Relaxed structures from a DFT study of gaseous Y(OMe)3; name: trimethoxoyttrium

They can include metastable forms and fragments. An ion may have rearranged or come apart. Learned potentials proposed many of the starting structures.

The neutral form of Y(OMe)3 (3 C, 9 H, 3 O and 1 Y atoms, singlet), relaxed in ωB97X-D3(BJ):
16
pbc="F F F"
Y 0.001 -0.003 -0.002
C -3.358 -0.594 0.355
O -1.994 -0.351 0.211
H -3.672 -1.494 -0.207
H -3.96 0.256 -0.019
H -3.632 -0.75 1.416
C 1.681 -1.205 -2.74
O 0.995 -0.716 -1.631
H 1.701 -0.463 -3.561
H 1.208 -2.124 -3.137
H 2.731 -1.451 -2.492
C 1.676 1.798 2.387
O 1.003 1.06 1.416
H 0.974 2.25 3.114
H 2.263 2.621 1.934
H 2.383 1.165 2.957

The cation of Y(OMe)3 (3 C, 9 H, 3 O and 1 Y atoms, charge +1, doublet), relaxed in ωB97X-D3(BJ):
16
pbc="F F F"
Y -0.531 -0.129 -1.115
C 2.909 0.974 -0.896
O 1.673 0.602 -1.333
H 3.679 0.816 -1.673
H 3.163 0.564 0.096
H 2.836 2.091 -0.791
C -2.154 2.116 0.785
O -1.442 1.299 -0.122
H -1.508 2.931 1.15
H -2.5 1.526 1.649
H -3.03 2.562 0.287
C -0.625 -3.115 0.423
O -0.495 -1.931 -0.338
H -1.183 -3.873 -0.149
H -1.162 -2.914 1.364
H 0.371 -3.521 0.663

The anion of Y(OMe)3 (3 C, 9 H, 3 O and 1 Y atoms, charge -1, doublet), relaxed in ωB97X-D3(BJ):
16
pbc="F F F"
Y -0.542 -0.655 0.704
C -0.96 -1.742 -2.534
O -0.831 -1.359 -1.218
H -1.426 -0.948 -3.159
H -1.595 -2.647 -2.643
H 0.021 -1.982 -3.001
C 2.819 -0.673 1.441
O 1.464 -0.698 1.199
H 3.409 -1.038 0.571
H 3.188 0.352 1.669
H 3.099 -1.313 2.306
C -1.736 2.563 0.933
O -1.299 1.258 0.9
H -2.117 2.906 -0.055
H -2.564 2.706 1.661
H -0.929 3.271 1.226
